Relaxed crystal structures

MnF2 (Pnma), relaxed in r2SCAN+U:
{"group": "Pbnm", "cell": {"a": 3.897, "b": 10.428, "c": 3.49}, "sites": [["Mn", "4c", -0.2412, 0.8818, 0.25], ["F", "4c", 1.071, 0.2161, 0.25], ["F", "4c", 0.2589, -0.025, 0.25]]}

MgF2 (Pnma), relaxed in r2SCAN+U:
{"group": "Pbnm", "cell": {"a": 4.74, "b": 9.635, "c": 3.054}, "sites": [["Mg", "4c", -0.0664, 0.8655, 0.25], ["F", "4c", 0.8806, 0.2336, 0.25], ["F", "4c", 0.2126, 0.0234, 0.25]]}

Mn3H2F8 (C2/m), relaxed in r2SCAN+U:
{"group": "C2/m", "cell": {"a": 19.061, "b": 3.309, "c": 4.917, "beta": 90.66}, "sites": [["Mn", "2a", 0, 0, 0], ["Mn", "4i", 0.6267, 0, 0.5064], ["F", "4i", 0.074, 0, 0.6865], ["F", "4i", 0.5526, 0, 0.1869], ["F", "4i", 0.704, 0, 0.8296], ["F", "4i", 0.1814, 0, 0.3395], ["H", "4i", 0.7543, 0, 0.7703]]}

Zn2MnF6 (I4/m), relaxed in r2SCAN+U:
{"group": "I4/m", "cell": {"a": 17.374, "c": 3.181}, "sites": [["Zn", "8h", 0.2069, 0.1043, 0], ["Zn", "8h", 0.5857, 0.7005, 0], ["Mn", "8h", 0.9019, 0.6036, 0], ["F", "8h", 0.0916, 0.1255, 0], ["F", "8h", 0.7013, 0.6789, 0], ["F", "8h", 0.7042, 0.529, 0], ["F", "8h", 0.3216, 0.1045, 0], ["F", "8h", 0.0908, 0.2752, 0], ["F", "8h", 0.4816, 0.1008, 0]]}

MnF2 (C2/m), relaxed in r2SCAN+U:
{"group": "C2/m", "cell": {"a": 16.097, "b": 3.406, "c": 4.123, "beta": 104.49}, "sites": [["Mn", "2a", 0, 0, 0], ["Mn", "4i", 0.6737, 0, 0.6638], ["F", "4i", 0.5633, 0, 0.855], ["F", "4i", 0.1064, 0, 0.4186], ["F", "4i", 0.2658, 0, 0.7751]]}

MnV2F6 (C2/m), relaxed in r2SCAN+U:
{"group": "C2/m", "cell": {"a": 15.012, "b": 3.28, "c": 4.792, "beta": 96.31}, "sites": [["Mn", "2a", 0, 0, 0], ["V", "4i", 0.6625, 0, 0.5539], ["F", "4i", 0.5703, 0, 0.8455], ["F", "4i", 0.093, 0, 0.3629], ["F", "4i", 0.238, 0, 0.7222]]}

Mn2V3F10 (C2/m), relaxed in r2SCAN+U:
{"group": "C2/m", "cell": {"a": 24.692, "b": 3.283, "c": 4.763, "beta": 95.75}, "sites": [["V", "2a", 0, 0, 0], ["V", "4i", 0.5973, 0, 0.552], ["Mn", "4i", 0.1969, 0, 0.1034], ["F", "4i", 0.0569, 0, 0.7079], ["F", "4i", 0.5402, 0, 0.2006], ["F", "4i", 0.1392, 0, 0.3989], ["F", "4i", 0.6531, 0, 0.9069], ["F", "4i", 0.748, 0, 0.2296]]}

MnPd2F6 (C2/m), relaxed in r2SCANh:
{"group": "C2/m", "cell": {"a": 15.593, "b": 3.342, "c": 4.781, "beta": 97.49}, "sites": [["Mn", "2a", 0, 0, 0], ["Pd", "4i", 0.6607, 0, 0.5648], ["F", "4i", 0.5685, 0, 0.8655], ["F", "4i", 0.0853, 0, 0.3665], ["F", "4i", 0.2423, 0, 0.7295]]}

Zn2MnF6 (C2/m), relaxed in r2SCANh:
{"group": "C2/m", "cell": {"a": 14.716, "b": 3.169, "c": 4.844, "beta": 94.95}, "sites": [["Mn", "2a", 0, 0, 0], ["Zn", "4i", 0.6612, 0, 0.5462], ["F", "4i", 0.5718, 0, 0.8317], ["F", "4i", 0.0947, 0, 0.3497], ["F", "4i", 0.2355, 0, 0.7101]]}

MnPd2F6 (C2/m), relaxed in r2SCAN+U:
{"group": "C2/m", "cell": {"a": 15.645, "b": 3.35, "c": 4.777, "beta": 97.85}, "sites": [["Mn", "2a", 0, 0, 0], ["Pd", "4i", 0.661, 0, 0.5678], ["F", "4i", 0.5691, 0, 0.8695], ["F", "4i", 0.0846, 0, 0.371], ["F", "4i", 0.2435, 0, 0.7302]]}

Cu2MnF6 (C2/m), relaxed in r2SCANh:
{"group": "C2/m", "cell": {"a": 15.465, "b": 2.997, "c": 4.959, "beta": 99.82}, "sites": [["Mn", "2a", 0, 0, 0], ["Cu", "4i", 0.6608, 0, 0.5665], ["F", "4i", 0.5694, 0, 0.8503], ["F", "4i", 0.095, 0, 0.3712], ["F", "4i", 0.2312, 0, 0.7193]]}

Mn3ClF5 (Cm), relaxed in r2SCANh:
{"group": "Cm", "cell": {"a": 15.398, "b": 3.37, "c": 4.98, "beta": 93.01}, "sites": [["Mn", "2a", 0, 0, 0], ["Mn", "2a", 0.6525, 0, 0.5265], ["Mn", "2a", 0.3476, 0, 0.4797], ["Cl", "2a", 0.2314, 0, 0.8219], ["F", "2a", 0.0948, 0, 0.3248], ["F", "2a", 0.5561, 0, 0.8118], ["F", "2a", 0.7734, 0, 0.3365], ["F", "2a", 0.9123, 0, 0.6665], ["F", "2a", 0.438, 0, 0.1811]]}

Mn2PdF6 (Cm), relaxed in r2SCANh:
{"group": "Cm", "cell": {"a": 15.451, "b": 3.325, "c": 4.739, "beta": 98.4}, "sites": [["Mn", "2a", 0, 0, 0], ["Pd", "2a", 0.6641, 0, 0.5741], ["Mn", "2a", 0.3403, 0, 0.4246], ["F", "2a", 0.5703, 0, 0.8726], ["F", "2a", 0.4293, 0, 0.1371], ["F", "2a", 0.0856, 0, 0.3772], ["F", "2a", 0.9108, 0, 0.6279], ["F", "2a", 0.2496, 0, 0.7299], ["F", "2a", 0.7607, 0, 0.2771]]}

MnVF4 (P2/m), relaxed in r2SCAN+U:
{"group": "P2/m", "cell": {"a": 19.893, "b": 3.286, "c": 4.822, "beta": 94.61}, "sites": [["Mn", "1a", 0, 0, 0], ["Mn", "1g", 0.5, 0, 0.5], ["Mn", "2n", 0.1248, 0.5, 0.5422], ["V", "2m", 0.2466, 0, 0.0798], ["V", "2n", 0.3784, 0.5, 0.9616], ["F", "2m", 0.0738, 0, 0.712], ["F", "2n", 0.0507, 0.5, 0.2058], ["F", "2m", 0.1766, 0, 0.3757], ["F", "2n", 0.1951, 0.5, 0.8935], ["F", "2n", 0.3029, 0.5, 0.2426], ["F", "2m", 0.3221, 0, 0.7992], ["F", "2m", 0.4302, 0, 0.1472], ["F", "2n", 0.4476, 0.5, 0.6626]]}
